Relaxed surfaces of Ti4C3In (P63/mmc)

Miller indices refer to the conventional cell with roughly a = 3.1 Å, c = 24.0 Å. A slab's termination, or an adsorbate's site, needn't be the most stable one. Unless it was free, the lattice is the bulk crystal's, which may come from another functional.

A (0001) slab (6 C, 2 In and 8 Ti atoms), relaxed in r2SCAN with the first 9 atoms held:
16
Lattice="3.1096 0 0 -1.5548 2.693 0 0 0 36.2811" pbc="T T F"
Ti 0 1.795 12.169
C 0 0 13.355
Ti 1.555 0.898 14.542
C 0 1.795 15.897
Ti 0 0 16.92
In 1.555 0.898 19.361
Ti 0 0 21.802
C 0 1.795 22.824
Ti 1.555 0.898 24.18
In 0 1.795 7.34
Ti 0 0 9.79
C 1.555 0.898 10.821
C 0 0 25.369
Ti 0 1.795 26.548
C 1.555 0.898 27.935
Ti 0 0 28.918
